Relaxed structures from a DFT study of hexafluorobutadiene adsorbed on bare β-Ga2O3(010)

They can include metastable forms and reference structures, such as a clean host or a free molecule. Learned potentials proposed many of the starting structures, and made any amorphous part.

A slab (C4F6Ga48O72), relaxed in r2SCAN+rVV10 with the first 40 atoms held:
130
Lattice="11.595 0 0 -2.9132 11.8541 0 0 0 29" pbc="T T F"
O 1.456 0.069 5.014
O 7.253 0.069 5.014
O 1.499 3.641 5.036
O 7.296 3.641 5.036
O 4.134 3.983 5
O 9.931 3.983 5
O -1.263 7.878 5.001
O 4.535 7.878 5.001
O 1.372 8.219 5.035
O 7.17 8.219 5.035
O 1.415 11.791 5.014
O 7.213 11.791 5.014
Ga 1.415 1.8 5.404
Ga 7.213 1.8 5.404
Ga -0.049 4.481 5.366
Ga 5.748 4.481 5.366
Ga 2.92 7.38 5.366
Ga 8.718 7.38 5.366
Ga 1.456 10.06 5.404
Ga 7.253 10.06 5.404
Ga 4.34 0.983 6.488
Ga 10.137 0.983 6.488
Ga 3.006 4.064 6.47
Ga 8.803 4.064 6.47
Ga -0.135 7.796 6.471
Ga 5.663 7.796 6.471
Ga -1.469 10.877 6.488
Ga 4.329 10.877 6.488
O 0.099 5.854 6.574
O 5.896 5.854 6.574
O 2.772 6.006 6.574
O 8.57 6.006 6.574
O 0.068 2.008 6.723
O 5.866 2.008 6.723
O 2.818 2.07 6.684
O 8.616 2.07 6.684
O 0.053 9.79 6.684
O 5.85 9.79 6.684
O 2.803 9.852 6.723
O 8.6 9.852 6.723
O -1.333 7.776 8.039
O 4.31 0.034 8.132
O 7.29 0.021 8.063
O 1.572 3.879 8.124
O 4.159 4.09 8.101
O 9.979 4.065 8.053
O 4.487 7.798 8.065
O 1.292 7.968 8.101
O 7.117 7.991 8.119
O -1.418 11.843 8.1
O 7.168 11.852 8.084
Ga 7.105 1.922 8.233
O 7.336 3.879 8.154
Ga 0.019 4.897 8.191
Ga 5.772 4.935 8.202
Ga 2.861 6.95 8.19
Ga 8.65 6.926 8.19
Ga 1.518 9.969 8.204
Ga 7.351 9.958 8.243
Ga 1.351 1.91 8.255
Ga -0.155 7.775 9.513
Ga 5.695 7.89 9.533
Ga 4.32 10.844 9.537
Ga 10.15 0.986 9.603
Ga 8.829 4.011 9.553
O 0.085 9.759 9.626
O 5.874 9.803 9.639
Ga -1.45 10.855 9.635
Ga 4.306 1.038 9.701
O 0.14 1.873 9.728
O 8.579 2.025 9.671
O 2.771 2.058 9.685
Ga 2.972 4.05 9.663
O 0.06 5.894 9.709
O 8.612 5.91 9.695
O 2.901 5.99 9.725
O 5.845 6.005 9.697
O 2.751 9.893 9.671
O 8.528 9.994 9.737
O 5.966 1.818 9.771
O -1.387 7.895 11.022
O 7.311 3.811 11.097
O 1.579 3.862 11.108
O 10.065 3.942 11.089
O 4.327 3.994 11.066
O 1.377 7.962 11.12
O 7.19 8.003 11.116
Ga 1.451 9.872 11.137
O 10.005 0.025 11.214
Ga 7.208 1.81 11.232
Ga 5.862 4.975 11.248
O 4.387 11.695 11.205
O -1.373 11.82 11.213
O 1.31 11.767 11.164
Ga 1.343 1.933 11.335
Ga 0.076 4.906 11.342
Ga 2.915 6.905 11.337
Ga 8.711 6.871 11.296
O 4.353 8.168 11.257
Ga 7.488 9.978 11.386
Ga 4.345 10.09 12.186
Ga 10.162 1.381 12.431
Ga 8.71 4.097 12.385
Ga -0.078 7.719 12.373
Ga 5.857 7.726 12.445
Ga -1.403 10.614 12.598
O 2.827 2.194 12.675
O 8.572 2.207 12.681
Ga 3.411 4.207 12.697
O 5.686 6 12.73
O 0.081 9.557 12.67
O 5.78 1.728 12.755
O 0.144 1.975 12.771
O 8.535 5.828 12.759
O 2.796 5.893 12.785
O -0.107 5.998 12.778
O 5.926 9.546 12.847
O 8.603 9.921 12.831
O 2.658 10.235 12.791
Ga 4.776 0.083 12.901
F 6.525 3.573 13.787
C 5.666 2.508 13.878
C 3.112 2.057 14.006
F -0.774 11.751 14.131
C 4.266 3.074 14.193
C 3.437 0.608 14.302
F 2.085 2.465 14.828
F 6.119 1.776 14.944
F 4.345 3.556 15.473
F 3.72 0.387 15.583

A slab (C4F6Ga48O72), relaxed in r2SCAN+rVV10 with the first 40 atoms held:
130
Lattice="11.595 0 0 -2.9132 11.8541 0 0 0 29" pbc="T T F"
O 1.456 0.069 5.014
O 7.253 0.069 5.014
O 1.499 3.641 5.036
O 7.296 3.641 5.036
O 4.134 3.983 5
O 9.931 3.983 5
O -1.263 7.878 5.001
O 4.535 7.878 5.001
O 1.372 8.219 5.035
O 7.17 8.219 5.035
O 1.415 11.791 5.014
O 7.213 11.791 5.014
Ga 1.415 1.8 5.404
Ga 7.213 1.8 5.404
Ga -0.049 4.481 5.366
Ga 5.748 4.481 5.366
Ga 2.92 7.38 5.366
Ga 8.718 7.38 5.366
Ga 1.456 10.06 5.404
Ga 7.253 10.06 5.404
Ga 4.34 0.983 6.488
Ga 10.137 0.983 6.488
Ga 3.006 4.064 6.47
Ga 8.803 4.064 6.47
Ga -0.135 7.796 6.471
Ga 5.663 7.796 6.471
Ga -1.469 10.877 6.488
Ga 4.329 10.877 6.488
O 0.099 5.854 6.574
O 5.896 5.854 6.574
O 2.772 6.006 6.574
O 8.57 6.006 6.574
O 0.068 2.008 6.723
O 5.866 2.008 6.723
O 2.818 2.07 6.684
O 8.616 2.07 6.684
O 0.053 9.79 6.684
O 5.85 9.79 6.684
O 2.803 9.852 6.723
O 8.6 9.852 6.723
O 4.201 4.082 8.046
O -1.321 7.751 8.042
O 4.292 0.029 8.11
O 7.273 0.012 8.076
O 10.08 0.029 8.102
O 1.582 3.873 8.11
O 7.359 3.885 8.143
O 9.984 4.064 8.078
O 4.505 7.786 8.065
O 1.305 7.973 8.105
O -1.424 11.836 8.124
Ga 1.333 1.89 8.206
Ga 7.131 1.913 8.23
Ga 0.019 4.897 8.184
Ga 5.815 4.936 8.203
Ga 8.667 6.889 8.217
Ga 2.873 6.962 8.177
O 7.142 7.978 8.15
Ga 1.524 9.972 8.232
Ga 7.346 9.967 8.254
Ga 3.032 4.06 9.527
Ga -0.129 7.803 9.516
Ga 10.125 1.021 9.626
Ga 8.81 3.978 9.583
Ga 5.696 7.87 9.562
O 0.092 9.787 9.611
O 5.9 9.828 9.631
Ga 4.341 10.82 9.563
Ga 4.308 0.997 9.671
O 0.149 1.915 9.717
O 5.883 1.931 9.683
O 2.782 2.081 9.656
O 8.569 2.077 9.653
O 0.024 5.873 9.712
O 2.831 5.948 9.683
O 5.867 5.946 9.72
O 8.635 5.862 9.746
O 2.727 9.976 9.726
Ga -1.443 10.841 9.693
O 8.481 10.1 9.766
O -1.398 7.884 10.953
Ga 1.482 1.853 11.129
O 1.514 3.848 11.122
O 4.265 4.009 11.057
O 1.386 8.001 11.078
O 4.399 7.996 11.073
O 7.148 8.054 11.107
O 4.513 11.851 11.112
O 4.195 0.028 11.207
Ga 1.453 9.977 11.246
Ga 6.837 1.864 11.294
O 10.104 3.731 11.261
O 7.286 3.785 11.28
Ga -0.013 4.941 11.33
Ga 5.809 4.995 11.333
Ga 2.896 6.939 11.27
Ga 8.659 6.961 11.295
O -1.377 11.839 11.255
O 10.12 0.313 11.355
Ga 7.456 10.072 11.407
Ga -0.107 7.775 12.326
Ga 10.154 1.843 12.369
Ga 2.953 4.234 12.368
Ga 5.749 7.807 12.384
O 0.045 9.58 12.537
Ga 4.331 10.625 12.454
Ga 8.666 4.202 12.588
O 2.893 2.35 12.688
O -0.062 6.049 12.742
O 5.82 9.668 12.73
O 8.632 9.853 12.742
O 2.844 5.945 12.769
O 8.63 5.947 12.772
O 5.776 6.072 12.781
Ga -1.423 10.738 12.848
O 6.024 1.619 12.873
O 0.376 1.77 12.92
O 2.617 10.453 12.871
Ga 4.679 0.431 13.013
O 8.884 2.576 13.357
F 0.86 3.739 13.854
C 2.524 2.08 13.995
C 0.962 2.36 14.003
C 3.211 0.747 14.438
C -0.651 11.434 14.571
F 3.062 3.093 14.763
F 0.318 2.083 15.124
F 0.087 10.388 15.083
F -1.595 11.691 15.536
F 3.803 0.965 15.67

A slab (C4F6Ga48O72), relaxed in r2SCAN+rVV10 with the first 40 atoms held:
130
Lattice="11.595 0 0 -2.9132 11.8541 0 0 0 29" pbc="T T F"
O 1.456 0.069 5.014
O 7.253 0.069 5.014
O 1.499 3.641 5.036
O 7.296 3.641 5.036
O 4.134 3.983 5
O 9.931 3.983 5
O -1.263 7.878 5.001
O 4.535 7.878 5.001
O 1.372 8.219 5.035
O 7.17 8.219 5.035
O 1.415 11.791 5.014
O 7.213 11.791 5.014
Ga 1.415 1.8 5.404
Ga 7.213 1.8 5.404
Ga -0.049 4.481 5.366
Ga 5.748 4.481 5.366
Ga 2.92 7.38 5.366
Ga 8.718 7.38 5.366
Ga 1.456 10.06 5.404
Ga 7.253 10.06 5.404
Ga 4.34 0.983 6.488
Ga 10.137 0.983 6.488
Ga 3.006 4.064 6.47
Ga 8.803 4.064 6.47
Ga -0.135 7.796 6.471
Ga 5.663 7.796 6.471
Ga -1.469 10.877 6.488
Ga 4.329 10.877 6.488
O 0.099 5.854 6.574
O 5.896 5.854 6.574
O 2.772 6.006 6.574
O 8.57 6.006 6.574
O 0.068 2.008 6.723
O 5.866 2.008 6.723
O 2.818 2.07 6.684
O 8.616 2.07 6.684
O 0.053 9.79 6.684
O 5.85 9.79 6.684
O 2.803 9.852 6.723
O 8.6 9.852 6.723
O 4.482 7.751 8.038
O 7.301 0.03 8.092
O 7.354 3.888 8.145
O 4.185 4.077 8.088
O 9.988 4.095 8.058
O -1.326 7.777 8.056
O 1.295 7.959 8.102
O 7.1 7.969 8.122
O -1.421 11.841 8.094
O 7.169 11.852 8.08
O 4.298 0.054 8.16
Ga 1.348 1.898 8.216
Ga 7.068 1.924 8.243
O 1.578 3.875 8.154
Ga 0.029 4.919 8.212
Ga 5.8 4.939 8.203
Ga 2.853 6.933 8.195
Ga 8.648 6.934 8.199
Ga 1.519 9.984 8.163
Ga 7.347 9.942 8.259
Ga -0.148 7.807 9.54
Ga 5.637 7.854 9.537
O 2.891 9.859 9.506
Ga 10.081 1.015 9.574
O 0.045 1.975 9.621
Ga 3.035 4.024 9.616
Ga 8.836 4.061 9.55
O 0.146 9.763 9.596
O 5.915 9.789 9.633
Ga -1.43 10.78 9.6
Ga 4.425 10.87 9.61
O 2.74 2.074 9.733
O 8.543 2.094 9.675
O 0.053 5.914 9.746
O 2.803 5.926 9.716
O 5.835 5.943 9.722
O 8.642 5.95 9.733
O 8.531 9.978 9.739
Ga 4.28 0.985 9.792
O 5.89 1.893 9.764
O 1.518 0.032 11.05
O 4.4 7.924 11.045
Ga 1.806 9.857 10.97
O 10.069 3.979 11.116
O -1.37 8.007 11.069
O 1.374 8.041 11.148
O 9.954 0.073 11.175
Ga 1.14 1.899 11.156
Ga 7.159 1.902 11.205
O 7.238 3.868 11.161
O 4.19 3.969 11.184
O 7.228 8.041 11.178
O 1.384 11.665 11.23
O 4.351 11.837 11.207
O 1.498 3.812 11.326
Ga 5.731 4.994 11.335
Ga 2.893 6.887 11.321
Ga 8.725 6.936 11.343
Ga 0.011 5.03 11.42
Ga 7.468 10.003 11.408
Ga 8.684 4.152 12.385
Ga 5.747 7.785 12.374
Ga -0.078 7.965 12.432
Ga 10.078 1.372 12.465
Ga 2.943 4.155 12.621
O 0.141 1.821 12.73
O 5.672 1.977 12.691
O 8.538 2.282 12.699
O 5.866 9.603 12.697
O 2.718 9.983 12.69
Ga 4.422 10.698 12.705
Ga -1.476 11.062 12.705
O 2.802 5.93 12.806
O 8.647 5.871 12.802
O 5.764 6.054 12.792
O -0.048 6.206 12.795
O 8.584 10.218 12.858
O -0.009 9.826 12.958
Ga 1.366 11.251 13.129
O 2.575 0.724 13.236
C 5.588 1.777 13.893
F 4.498 11.838 14.063
C 3.061 1.379 14.338
C 2.876 2.941 14.27
C 4.563 0.888 14.5
F 6.412 2.355 14.72
F 1.658 3.225 14.808
F 3.814 3.445 15.158
F 2.425 0.947 15.47
F 4.877 0.648 15.796
